Relaxed structures: P63/mmc BN(0001) on R-3m Sb2Te2Se(0001)

3 cells of BN(0001) on 1 of Sb2Te2Se(0001), with [01-10] along [1-210]; the film is strained by −3.1% and −3.1% in the plane and −1.8% along its normal. The learned potential PET-MAD placed the film on the substrate, for up to three pairs of terminations. DFT then relaxed up to 6 Å on each side of the interface, with the rest of the substrate held and the rest of the film rigid, and the same atoms of each slab alone.

The interface (18 B, 18 N, 6 Sb, 3 Se and 6 Te atoms), relaxed in r2SCAN+rVV10:
51
Lattice="4.1991 0 0 -2.0995 3.6365 0 0 0 60.48" pbc="T T F"
Te -2.095 3.635 6.721
Sb 2.103 1.214 8.444
Se 0.006 2.427 10.241
Sb 0 0 12.034
Te 2.099 1.212 13.769
Te 0 2.424 16.878
Sb 0 0 18.612
Se 2.099 1.212 20.393
Sb 0 2.424 22.175
Te 0 0 23.909
Te 2.099 1.212 27.018
Sb 0 2.424 28.753
Se 4.195 0.002 30.535
Sb 2.091 1.214 32.316
Te -0.006 2.427 34.039
N 1.77 0.013 37.535
B 3.17 0.012 37.526
N -0.329 1.224 37.535
B 1.07 1.224 37.526
B -1.029 2.437 37.526
N 1.77 2.437 37.508
B 1.76 0.03 40.791
N 3.159 0.03 40.791
B -0.34 1.242 40.791
N 1.06 1.242 40.791
N -1.04 2.454 40.791
B 1.76 2.454 40.791
N 1.764 0.049 44.058
B 3.163 0.049 44.058
N -0.336 1.261 44.058
B 1.064 1.262 44.058
B -1.036 2.474 44.058
N 1.764 2.473 44.058
B 1.762 0.048 47.239
N 3.161 0.048 47.239
B -0.338 1.26 47.239
N 1.062 1.26 47.239
N -1.038 2.472 47.239
B 1.761 2.472 47.239
N 1.765 0.022 50.509
B 3.165 0.023 50.508
N -0.334 1.235 50.509
B 1.065 1.235 50.508
B -1.034 2.447 50.508
N 1.765 2.447 50.509
B 1.77 0.051 53.766
N 3.169 0.051 53.763
B -0.33 1.263 53.766
N 1.07 1.263 53.763
N -1.03 2.475 53.763
B 1.77 2.476 53.766

The strained slab of P63/mmc BN(0001) alone (18 B and 18 N atoms), relaxed in r2SCAN+rVV10:
36
Lattice="4.1991 0 0 -2.0995 3.6365 0 0 0 30.24" pbc="T T F"
N 1.778 0.062 6.989
B 3.178 0.062 6.993
N -0.322 1.274 6.989
B 1.078 1.274 6.993
B -1.022 2.486 6.993
N 1.778 2.486 6.989
B 1.765 0.07 10.274
N 3.165 0.07 10.273
B -0.335 1.282 10.274
N 1.065 1.282 10.273
N -1.034 2.495 10.273
B 1.765 2.494 10.274
N 1.768 0.067 13.537
B 3.168 0.067 13.536
N -0.331 1.279 13.537
B 1.068 1.28 13.536
B -1.031 2.492 13.536
N 1.768 2.491 13.537
B 1.766 0.066 16.717
N 3.166 0.066 16.717
B -0.334 1.278 16.717
N 1.066 1.278 16.717
N -1.033 2.49 16.717
B 1.766 2.49 16.717
N 1.77 0.041 19.987
B 3.169 0.041 19.986
N -0.33 1.253 19.987
B 1.07 1.253 19.986
B -1.03 2.465 19.986
N 1.77 2.465 19.987
B 1.774 0.069 23.245
N 3.174 0.069 23.241
B -0.325 1.281 23.245
N 1.074 1.281 23.241
N -1.025 2.494 23.241
B 1.774 2.494 23.245
